Relaxed structures from a DFT study of these cases:
- an In vacancy with added H near the interface of amorphous Al2O3 on amorphous In3GaZn2O8
- an In vacancy near the interface of amorphous Al2O3 on amorphous In3GaZn2O8

They can include metastable forms and reference structures, such as a clean host or a free molecule. Learned potentials proposed many of the starting structures, and made any amorphous part.

A periodic cell (Al52Ga10HIn29O158Zn20, charge -1, net moment 1 μB), relaxed in HSE06:
270
Lattice="11 0 0 0 11 0 0 0 26.1985" pbc="T T T"
O 7.525 9.47 0.243
O 0.316 10.061 0.203
In 8.234 3.528 0.387
O 5.52 7.186 0.614
In 2.565 3.76 0.666
Zn 6.924 0.23 0.823
Zn 3.576 0.351 0.774
O 9.216 5.178 1.037
O 5.964 3.193 1.139
Ga 5.726 5.302 1.055
In 3.452 7.476 1.105
O 1.299 7.709 1.136
In 9.371 9.104 1.082
O 3.852 5.232 1.42
In 0.08 6.009 1.418
Zn 0.043 2.408 1.624
O 9.168 2.277 1.713
O 3.251 9.686 1.754
O 3.276 2.044 1.921
Zn 1.313 9.731 1.957
O 1.029 3.978 2.278
O 5.848 0.144 2.437
O 9.445 7.499 2.395
O 0.853 0.799 2.593
O 8.84 10.524 2.566
Zn 8.444 5.739 2.742
In 5.337 2.139 2.788
O 6.504 5.681 2.761
O 3.899 7.282 3.156
Zn 4.12 5.193 3.433
Ga 10.295 0.09 3.532
Ga 2.334 1.552 3.495
Zn 8.861 2.739 3.545
O 0.557 6.505 3.598
O 0.23 9.449 3.626
In 4.238 9.461 3.595
O 7.146 1.989 3.952
O 9.422 4.519 4.044
Ga 10.19 7.738 4.099
O 4.724 3.524 4.186
O 6.117 8.958 4.208
In 7.238 10.731 4.173
O 3.547 0.384 4.294
In 0.632 4.445 4.326
Zn 2.297 7.108 4.301
O 10.035 1.517 4.61
In 6.404 6.927 4.609
O 2.651 5.274 4.835
O 1.764 2.597 4.903
O 8.52 7.161 4.984
O 2.892 8.726 5.215
Zn 1.14 9.511 5.407
O 8.855 10.222 5.544
In 6.308 2.925 5.627
O 6.834 5.039 5.699
O 10.812 8.119 5.866
O 6.378 0.541 6.023
Zn 4.347 0.538 6.064
In 8.942 5.022 6.089
In 3.108 3.914 6.25
O 5.082 6.946 6.245
O 0.101 4.904 6.292
In 9.154 1.086 6.487
Zn 1.144 1.634 6.554
O 4.524 2.429 6.631
O 8.116 2.987 6.742
In 8.872 8.45 6.8
O 1.098 10.703 6.875
Zn 0.356 6.624 7.087
In 3.834 8.296 7.114
Zn 5.803 5.527 7.346
O 10.574 2.121 7.501
O 9.373 6.486 7.641
O 4.326 10.299 7.578
O 2.132 2.836 7.782
O 7.131 8.752 7.835
O 1.71 7.844 7.882
In 6.431 10.779 8.044
O 4.127 4.751 8.069
Ga 0.889 9.557 8.268
O 8.365 0.598 8.403
In 4.024 2.539 8.731
O 7.027 4.873 8.729
O 10.13 9.256 8.823
In 7.845 2.795 8.853
O 5.993 1.779 8.982
In 0.396 3.063 9.129
O 4.305 7.986 9.163
Zn 8.759 5.68 9.306
O 9.476 3.892 9.745
In 6.455 8.028 9.682
O 3.372 0.978 9.913
Zn 2.049 7.641 9.889
O 1.801 9.682 9.88
In 3.998 10.01 9.953
In 4.202 5.404 10.083
O 6.117 10.051 10.123
In 9.298 0.166 10.201
O 10.95 1.337 10.301
O 1.799 3.944 10.381
O 6.135 6.072 10.387
O 8.403 7.299 10.406
Ga 10.018 8.178 10.383
O 0.297 6.943 10.623
Zn 1.637 0.525 10.675
O 4.495 3.386 10.69
O 7.983 1.761 10.893
Zn 5.931 1.849 10.961
O 2.929 6.55 11.141
O 9.846 9.634 11.566
Ga 2.92 3.022 11.655
In 9.214 3.059 11.892
In 1.287 5.476 11.916
Zn 7.666 6.495 12.12
O 3.772 9.791 12.088
O 2.09 1.529 12.277
O 10.872 4 12.483
O 8.002 4.667 12.62
O 5.362 1.452 12.727
O 6.124 7.699 12.725
O 2.884 4.343 12.886
H 5.18 7.502 12.864
Zn 5.21 10.57 12.991
O 10.018 1.47 13.312
Ga 9.94 9.064 13.345
O 8.672 7.733 13.454
Ga 0.863 1.417 13.605
In 2.568 9.107 13.569
O 0.612 8.328 13.771
Zn 4.018 5.37 13.958
O 0.816 5.683 14.086
O 3.613 7.33 14.062
Ga 5.801 2.379 14.209
O 5.689 4.215 14.233
Al 10.976 4.184 14.219
Al 7.574 4.351 14.292
O 1.42 10.854 14.384
O 7.646 2.549 14.471
In 7.017 8.312 14.558
O 6.227 10.259 14.58
O 0.927 2.83 14.792
O 9.477 10.035 14.858
Al 0.693 7.083 15.04
O 9.451 4.49 15.096
In 9.104 1.171 15.186
O 7.341 5.783 15.426
O 3.026 9.288 15.681
O 5.204 1.593 15.826
O 10.156 7.279 15.926
Al 3.634 7.568 15.906
O 4.039 5.721 16.039
O 5.602 7.629 16.005
Al 9.006 5.945 16.058
Al 1.773 10.473 16.094
Al 6.076 0.037 16.162
O 1.901 6.831 16.259
Al 9.716 9.007 16.304
O 2.931 3.451 16.448
Al 5.765 5.796 16.425
Al 1.237 2.604 16.564
O 8.03 8.543 16.605
O 7.724 0.451 16.691
O 10.351 2.027 16.715
Al 2.404 5.136 16.712
O 2.006 1.036 16.838
Al 4.501 2.844 16.946
O 0.296 9.69 16.895
O 0.586 4.289 17.077
O 5.75 4.119 17.229
Al 9.78 3.554 17.42
O 5.467 9.863 17.351
Al 6.518 8.281 17.482
O 8.893 5.136 17.62
O 8.039 2.868 17.858
O 3.84 7.75 17.895
O 6.617 6.372 17.99
Al 7.25 4.426 18.151
Al 7.876 1.196 18.294
Al 4.089 9.403 18.348
O 2.596 10.233 18.273
O 4.213 1.944 18.419
O 2.506 5.292 18.476
Al 0.838 9.607 18.627
Al 2.536 1.077 18.67
O 1.408 2.524 18.755
Al 2.674 6.955 18.946
Al 1.062 4.353 19.062
O 6.464 0.589 19.18
O 10.198 3.472 19.216
O 1.294 7.99 19.159
O 6.775 8.546 19.238
O 10.127 9.082 19.23
O 9.299 0.85 19.31
Al 10.865 1.817 19.507
O 0.009 5.747 19.466
O 0.744 0.174 19.551
Al 7.176 6.816 19.693
O 7.464 4.735 19.903
Al 9.402 5.043 19.945
Al 10.635 7.44 19.896
Al 5.054 1.538 19.958
O 8.887 6.816 20.03
O 4.516 9.38 20.15
Al 9.463 10.34 20.232
Al 6.356 10.006 20.289
O 3.321 0.899 20.402
O 3.395 6.792 20.552
O 1.807 4.294 20.893
O 5.897 6.41 20.881
O 5.861 2.852 20.964
O 7.956 10.204 21.056
O 0.422 1.886 21.253
Al 6.1 4.655 21.326
Al 4.788 7.786 21.296
Al 0.927 0.176 21.43
O 5.544 0.387 21.391
Al 3.765 10.505 21.471
O 9.787 4.649 21.635
Al 2.897 5.495 21.627
O 0.111 7.444 21.616
O 2.058 9.828 21.557
O 10.384 10.397 21.72
O 6.134 8.808 21.971
Al 1.327 3.09 22.079
O 4.316 4.586 22.22
Al 6.461 1.711 22.295
Al 1.662 8.151 22.383
Al 0.059 5.764 22.509
O 3.583 8.261 22.589
Al 7.524 9.59 22.646
O 8.12 2.303 22.695
O 7.135 4.859 22.844
O 1.835 6.296 22.787
O 2.713 2.413 23.017
Al 8.777 4.104 22.981
O 0.586 4.037 23.324
O 3.944 10.921 23.287
O 0.967 0.405 23.432
Al 10.419 10.004 23.418
Al 4.094 3.401 23.519
O 8.94 8.912 23.465
O 7 0.093 23.567
O 5.539 2.386 23.691
O 9.774 5.904 23.76
Al 2.601 0.848 23.87
O 0.7 8.798 23.857
O 4.956 6.441 24.105
Al 6.503 5.771 24.244
Al 4.093 7.907 24.217
Al 8.481 1.485 24.252
Al 5.374 10.809 24.338
Al 9.2 7.395 24.41
O 9.785 0.319 24.554
O 9.3 3.369 24.603
O 7.503 7.131 24.832
O 5.334 9.107 24.808
Al 0.04 3.818 24.96
Al 0.487 0.59 25.35
O 3.971 3.388 25.304
O 2.77 8.052 25.353
O 2.308 0.605 25.546
Al 5.642 2.572 25.599
O 6.568 4.64 25.601
Al 0.965 8.405 25.623
O 7.419 1.79 25.652
O 5.149 0.756 25.826
O 10.205 7.784 25.795
Al 6.494 8.22 25.815
O 0.401 2.301 25.856
O 0.985 4.911 25.975
